Relaxed surfaces of Ba4La2Ta2Cu4O17 (P4/mmm)

Miller indices refer to the conventional cell with roughly a = 5.6 Å, c = 12.0 Å. A slab's termination, or an adsorbate's site, needn't be the most stable one. Unless it was free, the lattice is the bulk crystal's, which may come from another functional.

A (112) slab (16 Ba, 16 Cu, 8 La, 68 O and 8 Ta atoms), relaxed in r2SCAN:
116
Lattice="7.9555 0 0 0 14.4276 0 0 0 29.0735" pbc="T T F"
O 1.9 0.779 7.872
O 7.905 11.356 8.145
La 5.909 3.91 8.185
Cu 0.288 1.188 8.519
O 3.948 8.408 8.495
O 6.555 1.699 8.6
O 4.038 11.575 8.632
O 0.025 8.428 8.659
Cu 3.275 1.367 8.841
O 7.764 5.083 8.87
O 4.221 5.311 8.926
Ba 1.907 12.833 9.029
Ba 6.078 12.986 9.056
Ba 1.948 6.668 9.367
O 4.291 2.704 9.46
Ta 3.957 9.901 9.493
Ta 7.945 10.062 9.473
O 5.947 10.093 9.814
O 2.007 10.195 9.795
Ba 6.019 7.096 9.915
O 0.129 0.331 10.175
O 3.935 0.235 10.282
Cu 0.013 4.263 10.53
Cu 3.899 4.269 10.486
O 1.906 4.13 10.583
O 6.093 4.176 10.573
O 7.934 11.888 10.829
La 5.965 1.703 11.167
O 7.948 9.113 11.373
O 3.971 9.258 11.385
La 1.874 1.73 11.463
O 3.918 6.345 11.74
O 0.032 6.305 11.752
Cu 0.021 13.506 11.823
Cu 3.947 13.584 11.855
O 5.821 13.653 11.856
O 7.942 3.157 12.046
O 2.093 13.64 11.992
O 3.961 3.008 12.131
Ba 1.887 10.822 12.531
Ba 6.044 10.821 12.526
Ta 0.01 7.891 12.836
O 7.941 0.628 12.881
Ta 3.956 7.9 12.884
O 5.943 7.874 12.883
O 1.991 7.927 12.984
Ba 1.978 4.932 13.246
Ba 5.952 4.876 13.241
O 3.991 12.61 13.467
O 5.842 2.006 13.728
O 2.09 2.005 13.807
Cu 3.975 2.149 13.827
O 0.006 12.545 13.802
Cu 7.915 2.204 13.942
O 7.924 9.417 14.086
O 3.97 9.598 14.093
O 7.95 6.668 14.534
O 3.972 6.83 14.535
La 5.973 13.988 14.478
La 1.995 13.936 14.59
O 7.948 3.9 14.975
O 3.946 4.08 14.983
Cu 3.937 11.293 15.126
Cu 7.952 11.348 15.242
O 3.984 0.952 15.267
O 1.865 11.491 15.34
O 6.068 11.492 15.261
O 0.013 0.888 15.601
Ba 1.975 8.622 15.827
Ba 5.956 8.566 15.822
O 5.969 5.57 16.085
O 1.965 5.624 16.187
Ta 3.988 5.606 16.233
Ta 7.934 5.597 16.185
O 3.963 12.869 16.188
Ba 2.067 2.676 16.542
Ba 5.864 2.675 16.537
O 7.938 10.489 16.938
O 3.964 10.34 17.022
O 6.07 14.285 17.077
O 1.843 14.272 17.213
Cu 7.924 14.341 17.213
Cu 3.999 14.418 17.246
O 4.011 7.192 17.317
O 7.895 7.151 17.329
La 5.851 11.767 17.605
O 7.948 4.238 17.684
O 3.97 4.384 17.695
La 1.987 11.794 17.9
O 3.956 1.609 18.239
Cu 3.991 9.235 18.538
O 2.115 9.321 18.495
O 5.884 9.368 18.485
Cu 7.877 9.228 18.583
O 7.912 13.262 18.786
O 4.107 13.165 18.893
Ba 2.042 6.401 19.153
O 5.985 3.301 19.273
O 1.969 3.404 19.254
Ta 3.967 3.434 19.595
Ta 7.935 3.595 19.576
O 0.314 10.793 19.609
Ba 5.925 6.826 19.694
Ba 2.1 0.51 20.012
Ba 5.885 0.664 20.039
O 0.243 8.185 20.142
O 3.786 8.414 20.198
Cu 7.253 12.13 20.227
O 0.06 1.923 20.438
O 4.002 5.069 20.409
O 2.577 11.798 20.469
Cu 4.266 12.309 20.549
O 7.925 5.089 20.572
O 3.927 2.141 20.924
La 1.932 9.587 20.883
O 5.878 12.718 21.197

A (112) slab (16 Ba, 16 Cu, 8 La, 68 O and 8 Ta atoms), relaxed in r2SCAN with the first 51 atoms held:
116
Lattice="7.9555 0 0 0 14.4276 0 0 0 30.063" pbc="T T F"
O 3.978 3.064 12.208
Ba 1.989 10.889 12.493
Ba 5.967 10.889 12.493
O 0 0.634 12.867
Ta 0 7.847 12.867
O 2.002 7.847 12.867
Ta 3.978 7.847 12.867
O 5.954 7.847 12.867
Ba 1.989 4.806 13.241
Ba 5.967 4.806 13.241
O 3.978 12.631 13.526
O 0 12.522 13.691
O 2.088 2.022 13.784
O 5.868 2.022 13.784
Cu 3.978 2.14 13.862
Cu 0 2.179 13.888
O 0 9.456 13.93
O 3.978 9.521 13.973
O 0 6.744 14.537
O 3.978 6.758 14.516
La 1.989 13.964 14.526
La 5.967 13.964 14.526
O 0 3.98 15.079
O 3.978 4.045 15.122
Cu 3.978 11.323 15.164
Cu 0 11.362 15.19
O 1.89 11.48 15.268
O 6.066 11.48 15.268
O 3.978 0.98 15.361
O 0 0.87 15.526
Ba 1.989 8.695 15.811
Ba 5.967 8.695 15.811
Ta 0 5.654 16.185
O 1.976 5.654 16.185
Ta 3.978 5.654 16.185
O 5.979 5.654 16.185
O 3.978 12.868 16.185
Ba 1.989 2.613 16.559
Ba 5.967 2.613 16.559
O 0 10.438 16.845
O 3.978 10.328 17.01
O 1.89 14.256 17.103
O 6.066 14.256 17.103
O 3.978 7.263 17.249
Cu 0 14.374 17.181
Cu 3.978 14.413 17.207
O 0 7.328 17.292
O 0 4.564 17.834
La 1.989 11.771 17.845
La 5.967 11.771 17.845
O 3.978 4.55 17.855
O 0 11.41 8.138
O 3.978 8.389 8.463
Cu 0 1.31 8.615
O 1.912 1.266 8.595
O 6.043 1.266 8.595
Cu 3.978 1.49 8.607
O 3.978 11.596 8.561
O 0 8.466 8.684
Ba 1.913 13.03 9.061
Ba 6.042 13.03 9.061
Ta 3.978 9.931 9.414
Ta 0 10.155 9.481
O 3.978 2.872 9.769
O 2.029 10.15 9.787
O 5.926 10.15 9.787
Ba 1.931 7.169 9.869
Ba 6.024 7.169 9.869
O 0 0.364 10.227
O 3.978 0.221 10.364
O 1.885 4.452 10.574
Cu 3.978 4.468 10.635
O 6.071 4.452 10.574
Cu 0 4.497 10.776
O 0 11.843 10.823
La 2.023 1.797 11.117
La 5.933 1.797 11.117
O 0 8.999 11.309
O 3.978 9.105 11.272
O 0 6.284 11.644
O 3.978 6.263 11.644
Cu 0 13.525 11.831
Cu 3.978 13.603 11.888
O 2.125 13.655 11.907
O 5.831 13.655 11.907
O 0 3.1 12.074
O 3.978 1.628 18.202
Cu 0 9.036 18.448
Cu 3.978 9.16 18.529
O 2.118 9.31 18.601
O 5.838 9.31 18.601
O 0 13.301 18.765
O 3.978 13.123 18.873
O 1.946 3.307 19.253
O 6.01 3.307 19.253
Ba 2.067 6.402 19.268
Ba 5.889 6.402 19.268
O 0 10.65 19.349
Ta 3.978 3.374 19.595
Ta 0 3.555 19.648
Ba 2.092 0.499 20.008
Ba 5.864 0.499 20.008
O 0 8.166 20.188
O 3.978 8.273 20.168
O 2.096 12.099 20.336
O 5.86 12.099 20.336
Cu 3.978 12.091 20.417
O 0 1.862 20.463
O 3.978 4.957 20.509
Cu 0 12.161 20.46
O 0 4.981 20.722
O 3.978 2.042 20.894
La 1.908 9.781 21.008
La 6.048 9.781 21.008
O 3.978 10.761 21.663
O 0 10.956 21.891

A (113) slab (16 Ba, 16 Cu, 8 La, 68 O and 8 Ta atoms, net moment 1 μB), relaxed in r2SCAN with the first 47 atoms held:
116
Lattice="7.9555 0 0 3.9778 16.949 0 0 0 27.4401" pbc="T T F"
Ba 1.989 2.691 12.079
Ba 5.967 2.691 12.079
O 6.066 16.803 12.067
O 9.845 16.803 12.067
Cu 3.978 16.937 12.199
Cu 7.956 16.903 12.166
O 2.002 5.746 12.308
Ta 3.978 5.746 12.308
O 5.954 5.746 12.308
Ta 7.956 5.746 12.308
La 5.967 14.221 12.308
La 9.944 14.221 12.308
Cu 3.978 11.539 12.449
Cu 7.956 11.505 12.416
Ba 5.967 8.802 12.536
Ba 9.944 8.802 12.536
O 5.868 11.639 12.549
O 10.043 11.639 12.549
O 7.956 15.472 13.409
O 3.978 15.333 13.549
O 7.956 1.521 13.72
O 7.956 4.337 13.729
O 3.978 4.355 13.711
O 7.956 7.116 13.665
O 3.978 7.171 13.72
O 7.956 12.821 13.72
O 3.978 1.576 13.775
O 3.978 10.308 13.891
O 7.956 10.169 14.031
O 5.868 14.002 14.892
O 10.043 14.002 14.892
Ba 5.967 16.839 14.904
Ba 9.944 16.839 14.904
Cu 3.978 14.103 14.991
Cu 7.956 14.136 15.024
O 1.976 2.946 15.132
Ta 3.978 2.946 15.132
O 5.979 2.946 15.132
Ta 7.956 2.946 15.132
La 5.967 11.42 15.132
La 9.944 11.42 15.132
Cu 3.978 8.705 15.241
Cu 7.956 8.738 15.274
Ba 1.989 6.001 15.361
Ba 5.967 6.001 15.361
O 6.066 8.838 15.373
O 9.845 8.838 15.373
O 3.978 7.151 8.132
O 7.956 4.016 8.186
O 7.956 7.25 8.244
O 7.956 10.209 8.388
O 7.956 16.038 8.726
O 3.978 15.976 8.781
O 3.978 10.31 8.992
Ba 1.866 5.563 9.084
Ba 6.09 5.563 9.084
O 2.08 2.608 9.33
O 5.875 2.608 9.33
Cu 7.956 2.777 9.43
Ta 3.978 8.451 9.392
Ta 7.956 8.659 9.417
La 1.992 0.096 9.471
La 5.964 0.096 9.471
Cu 3.978 2.782 9.62
Ba 6.08 11.577 9.564
Ba 9.831 11.577 9.564
O 5.944 8.638 9.737
O 9.967 8.638 9.737
Cu 3.978 14.478 9.809
Cu 7.956 14.53 9.754
O 5.964 14.506 9.876
O 9.947 14.506 9.876
O 3.978 1.207 10.734
O 7.956 1.256 10.659
O 3.978 4.506 10.773
O 7.956 4.304 10.949
O 7.956 7.141 10.958
O 7.956 13.164 11
O 3.978 7.384 11.055
O 7.956 10.108 11.094
O 3.978 13.1 11.174
O 3.978 12.53 16.272
O 7.956 15.549 16.328
O 7.956 1.345 16.407
O 7.956 12.508 16.422
O 3.978 1.551 16.471
O 3.978 4.382 16.495
O 7.956 7.496 16.614
O 7.956 4.267 16.659
O 3.978 7.411 16.793
Cu 3.978 11.107 17.635
O 5.968 11.142 17.56
O 9.943 11.142 17.56
O 1.961 0.038 17.686
O 5.995 0.038 17.686
Cu 7.956 11.155 17.674
Cu 3.978 5.793 17.925
Ba 6.071 14.037 17.881
Ba 9.84 14.037 17.881
Ta 3.978 0.008 18.007
Cu 7.956 5.832 17.963
O 1.955 5.923 17.991
O 6 5.923 17.991
Ta 7.956 0.22 18.053
La 6.064 8.484 18.092
La 9.847 8.484 18.092
Ba 2.095 3.098 18.386
Ba 5.86 3.098 18.386
O 3.978 15.319 18.467
O 3.978 9.607 18.636
O 7.956 9.725 18.72
O 7.956 15.413 19.039
O 3.978 1.417 19.181
O 7.956 7.147 19.154
O 7.956 1.496 19.332
O 3.978 4.625 19.252

A (111) slab (12 Ba, 12 Cu, 6 La, 51 O and 6 Ta atoms, net moment 1 μB), relaxed in r2SCAN with the first 35 atoms held:
87
Lattice="7.9555 0 0 3.9778 12.6762 0 0 0 27.1305" pbc="T T F"
Ba 5.967 7.343 11.677
Ba 9.944 7.343 11.677
Cu 3.978 1.504 11.842
Cu 7.956 1.459 11.827
O 2.088 1.638 11.886
O 5.868 1.638 11.886
O 7.956 3.218 12.408
O 3.978 9.56 12.396
O 7.956 9.552 12.42
O 2.088 4.797 12.93
O 5.868 4.797 12.93
Cu 3.978 4.932 12.975
Cu 7.956 4.976 12.989
Ba 5.967 11.769 13.14
Ba 9.944 11.769 13.14
O 3.978 1.045 13.681
O 7.956 7.027 13.667
O 3.978 7.101 13.692
O 7.956 0.983 13.868
La 1.989 2.593 14.297
La 5.967 2.593 14.297
Ta 3.978 8.932 14.297
O 5.979 8.932 14.297
Ta 7.956 8.932 14.297
O 9.932 8.932 14.297
O 3.978 4.204 14.725
O 7.956 4.142 14.913
O 3.978 10.763 14.902
O 7.956 10.836 14.926
Ba 1.989 6.094 15.454
Ba 5.967 6.094 15.454
Cu 3.978 0.211 15.604
Cu 7.956 0.255 15.619
O 1.89 0.39 15.663
O 6.066 0.39 15.663
O 1.767 2.43 7.651
Cu 2.991 3.667 7.8
Cu 7.991 2.625 8.117
Ba 5.981 8.857 8.07
O 6.256 2.701 8.223
O 4.15 4.752 8.49
O 4.222 10.89 8.687
O 7.721 10.892 8.659
Cu 3.885 6.412 9.193
O 6.112 6.383 9.158
Ba 2.041 0.246 9.348
O 1.901 6.017 9.303
Ba 5.917 0.308 9.362
Cu 8.023 6.449 9.39
O 3.982 8.261 9.822
O 7.95 8.334 9.81
O 8.057 2.184 9.926
O 3.936 2.282 10.176
La 5.855 3.907 10.296
Ta 3.963 10.209 10.411
Ta 7.974 10.224 10.399
O 9.955 10.253 10.512
O 5.96 10.089 10.611
La 1.939 3.846 10.689
O 7.921 5.418 11.03
O 7.946 12.025 11.125
O 3.979 12.134 11.147
O 3.97 5.315 11.173
O 3.999 2.035 16.18
O 7.932 8.111 16.192
O 4.025 8.218 16.17
O 1.833 3.51 16.627
O 6.134 3.639 16.723
Cu 7.96 3.581 16.713
Cu 3.964 3.783 16.901
Ba 9.952 10.494 17.076
Ba 5.941 10.555 17.1
O 7.945 12.425 17.524
O 3.986 12.537 17.469
O 4.034 5.622 17.572
La 5.867 1.403 17.82
La 2.119 1.566 17.887
Ta 3.953 7.609 17.922
O 9.951 7.565 17.877
O 5.981 7.378 17.972
Ta 7.964 7.77 18.221
O 7.882 2.777 18.383
O 4.118 2.792 18.665
O 4.052 9.228 18.757
O 7.931 9.473 18.812
Ba 6.082 4.796 19.226
O 7.967 6.419 19.463

A (102) slab (12 Ba, 12 Cu, 6 La, 51 O and 6 Ta atoms, net moment 0.3 μB), relaxed in r2SCAN with the first 35 atoms held:
87
Lattice="5.6254 0 0 0 16.4756 0 0 0 29.2855" pbc="T T F"
Cu 2.813 9.949 12.094
O 1.397 3.997 12.292
O 4.228 3.997 12.292
Cu 0 14.542 12.536
O 0 6.417 12.642
Ba 2.813 6.654 12.863
O 1.476 9.14 13.166
O 4.149 9.14 13.166
Ta 2.813 3.03 13.326
La 0 11.268 13.326
O 1.476 13.396 13.486
O 4.149 13.396 13.486
Ba 2.813 15.883 13.79
O 0 16.12 14.011
Cu 0 7.994 14.116
O 1.397 2.064 14.36
O 4.228 2.064 14.36
O 2.813 4.439 14.643
Cu 2.813 12.587 14.559
Ba 0 4.733 14.918
O 1.476 7.124 15.323
O 4.149 7.124 15.323
Ta 0 1.11 15.381
O 0 9.348 15.381
La 2.813 9.348 15.381
O 1.476 11.571 15.439
O 4.149 11.571 15.439
Ba 0 13.962 15.844
O 2.813 14.256 16.119
Cu 2.813 6.108 16.203
O 1.397 0.155 16.402
O 4.228 0.155 16.402
Cu 0 10.701 16.646
O 0 2.575 16.751
Ba 2.813 2.812 16.973
O 2.813 5.225 7.873
O 2.813 8.253 8.915
O 0 13.146 9.046
Ta 2.813 6.458 9.187
La 0 15.371 9.182
Ba 2.813 2.848 9.3
O 1.516 0.591 9.444
O 4.11 0.591 9.444
O 0 3.595 9.951
Cu 0 11.863 10.235
O 1.362 6.153 10.363
O 4.263 6.153 10.363
Cu 2.813 16.209 10.397
Ba 0 8.578 10.687
O 1.443 15.145 11.221
O 4.182 15.145 11.221
Ta 0 4.902 11.262
O 1.41 11.057 11.281
O 4.215 11.057 11.281
La 2.813 13.106 11.437
Ba 0 1.39 11.716
O 2.813 1.601 12.001
La 0 7.516 17.289
O 1.469 5.368 17.374
O 4.157 5.368 17.374
Ta 2.813 15.62 17.486
O 1.493 9.542 17.672
O 4.132 9.542 17.672
O 0 12.122 17.933
Ba 2.813 12.147 17.935
Cu 0 4.097 18.424
O 1.401 14.647 18.423
O 4.224 14.647 18.423
Cu 2.813 8.668 18.67
O 2.813 0.538 18.829
Ba 0 0.787 19.16
O 1.549 3.203 19.281
O 4.077 3.203 19.281
La 2.813 5.374 19.387
O 1.523 7.677 19.554
O 4.103 7.677 19.554
Ta 0 13.584 19.592
O 0 5.253 19.931
Ba 0 10.334 19.926
Cu 2.813 2.264 20.228
Cu 0 6.992 20.292
O 1.393 12.534 20.285
O 4.233 12.534 20.285
O 0 15.023 20.8
Ba 2.813 14.925 20.998
O 2.109 1.156 21.557
O 3.516 1.156 21.557

A (001) slab (12 Ba, 12 Cu, 6 La, 51 O and 6 Ta atoms, net moment 2.7 μB), relaxed in r2SCAN with the first 30 atoms held:
87
Lattice="7.9555 0 0 3.9778 11.9333 0 0 0 28.0243" pbc="T T F"
Ba 1.989 1.989 13.439
Ba 5.967 1.989 13.439
Ba 1.989 5.967 13.439
Ba 5.967 5.967 13.439
Ba 5.967 9.944 13.439
Ba 9.944 9.944 13.439
O 0 0 13.764
O 3.978 0 13.842
O 3.978 3.978 13.764
O 7.956 3.978 13.842
O 3.978 7.956 13.842
O 7.956 7.956 13.764
Ta 0 0 15.77
O 1.976 0 15.77
Ta 3.978 0 15.77
O 5.979 0 15.77
O 3.978 2.002 15.77
O 7.956 1.976 15.77
O 2.002 3.978 15.77
Ta 3.978 3.978 15.77
O 5.954 3.978 15.77
Ta 7.956 3.978 15.77
O 3.978 5.954 15.77
O 7.956 5.979 15.77
Ta 3.978 7.956 15.77
O 5.979 7.956 15.77
Ta 7.956 7.956 15.77
O 9.932 7.956 15.77
O 7.956 9.932 15.77
O 3.978 9.957 15.77
Cu 3.978 0.181 8.045
Cu 7.956 3.796 8.045
Cu 7.956 0.08 8.116
Cu 3.978 3.897 8.116
O 1.988 0.074 8.323
O 5.967 0.074 8.323
O 7.956 1.942 8.349
O 3.978 2.036 8.349
O 1.989 3.904 8.323
O 5.966 3.904 8.323
O 7.956 5.548 8.341
O 7.956 10.363 8.341
O 3.978 5.675 8.486
O 3.978 10.236 8.486
O 7.956 7.956 9.645
La 6.05 5.971 9.66
La 9.861 5.971 9.66
La 6.05 9.94 9.66
La 9.861 9.94 9.66
La 1.989 1.989 9.776
La 5.967 1.989 9.776
O 3.978 1.985 11.426
O 7.956 1.993 11.426
O 1.965 4.032 11.356
O 5.99 4.032 11.356
O 3.978 6.017 11.416
O 5.869 7.956 11.365
O 10.042 7.956 11.365
O 3.978 9.894 11.416
O 5.99 11.879 11.356
O 9.921 11.879 11.356
Cu 3.978 0 11.534
Cu 7.956 3.978 11.534
O 7.956 5.886 11.469
Cu 3.978 7.956 11.523
Cu 7.956 7.956 11.526
O 7.956 10.025 11.469
Cu 3.978 4.021 11.561
Cu 3.978 11.89 11.561
O 7.956 0.123 17.727
O 3.978 3.855 17.727
O 3.978 7.956 17.717
O 7.956 7.956 17.688
O 3.978 0.094 17.765
O 7.956 3.883 17.765
Ba 1.989 1.989 17.873
Ba 5.967 1.989 17.873
Ba 2.043 6.033 18.228
Ba 5.913 6.033 18.228
Ba 5.913 9.878 18.228
Ba 9.998 9.878 18.228
O 3.978 6.206 19.983
O 6.24 7.956 20.007
O 9.671 7.956 20.007
O 3.978 9.705 19.983
Cu 3.978 7.956 20.177
Cu 7.956 7.956 20.384
